Relaxed structures: GaP0.375Sb0.625/In0.1875Ga0.8125P0.5Sb0.5 on GaAs(001)

Each layer is strained to the substrate's lattice, and an alloy is one quasirandom cell.

A superlattice of the two layers (Ga44In4P23Sb25), relaxed in r2SCAN:
96
Lattice="7.9917 0 0 0 7.9917 0 0 0 36.1325" pbc="T T T"
Ga 3.865 4.108 0.731
Ga 3.829 7.926 0.731
Ga 0.214 0.001 0.9
Ga 0.168 3.998 0.85
Sb 5.97 0.012 2.236
P 2.076 0.003 2.323
P 2.057 4.004 2.275
Sb 5.974 4.006 2.257
Ga 2.1 5.989 3.637
Ga 2.057 2.012 3.689
Ga 5.875 6.011 3.847
Ga 5.975 2.001 3.887
P 0.047 2.007 5.11
P 3.972 2.005 5.162
P 3.942 5.995 5.157
Sb 0.04 6 5.256
Ga 3.969 0.002 6.49
Ga 3.976 4.002 6.495
Ga 0.017 0.214 6.645
Ga 0.016 3.796 6.65
Sb 2.043 0.072 8.215
Sb 5.944 0.065 8.214
Sb 2.047 3.932 8.218
Sb 5.944 3.936 8.219
Ga 1.988 5.999 9.732
Ga 6.02 5.996 9.791
Ga 2.15 1.998 9.926
Ga 5.816 2 9.973
Sb 0.023 2.004 11.422
P 3.944 1.993 11.419
Sb 0.05 5.992 11.426
Sb 3.968 6.003 11.381
Ga 3.895 0.153 12.897
Ga 3.875 3.847 12.869
Ga 0.148 0.007 13.064
Ga 0.159 3.993 13.077
P 2.073 0.053 14.418
P 2.089 3.948 14.433
Sb 5.965 0.065 14.493
Sb 5.937 3.945 14.452
Ga 2.157 6.009 15.696
Ga 2.027 1.986 15.879
Ga 5.761 5.984 15.996
Ga 6.006 2.028 16.185
Sb 0.046 5.927 17.222
P 3.927 1.973 17.377
P 0.097 2.057 17.358
P 3.869 6.017 17.361
Ga 3.85 3.992 18.652
Ga 3.923 0.004 18.779
Ga 0.177 3.908 18.821
In 0.023 0.065 18.933
P 2.081 4.002 20.221
Sb 5.943 3.98 20.206
P 5.824 7.969 20.242
P 2.131 7.99 20.329
Ga 2.091 2.031 21.569
Ga 2.116 5.977 21.644
Ga 5.89 1.827 21.677
Ga 5.814 6.123 21.721
Sb 0.026 1.984 23.141
P 3.951 6.049 23.186
Sb 7.974 5.985 23.153
Sb 3.952 1.962 23.364
Ga 4.002 4.216 24.649
Ga 7.91 3.98 24.776
Ga 3.898 7.784 24.839
In 0.157 7.98 25.019
Sb 2.013 4.103 26.287
Sb 5.901 4.055 26.419
P 2.181 7.792 26.458
Sb 5.88 7.95 26.549
In 2.186 1.864 27.867
Ga 2.054 6.046 28.041
Ga 5.76 2.045 28.064
Ga 5.993 5.962 28.2
P 0.068 5.972 29.4
Sb 7.941 2.056 29.46
P 3.979 6 29.51
P 4.008 1.964 29.617
Ga 3.904 4.014 30.845
Ga 0.165 4.185 30.92
Ga 4.01 7.948 30.966
In 7.959 7.844 31.098
P 2.061 4.071 32.323
Sb 5.997 4.064 32.404
P 2.131 7.95 32.412
P 5.847 7.899 32.518
Ga 2.017 2.033 33.586
Ga 5.997 1.867 33.815
Ga 2.152 5.997 33.796
Ga 5.795 6.09 34.054
Sb 0.098 1.972 35.345
Sb 3.919 2.023 35.32
Sb 0.067 6.022 35.375
P 3.881 6.017 35.441
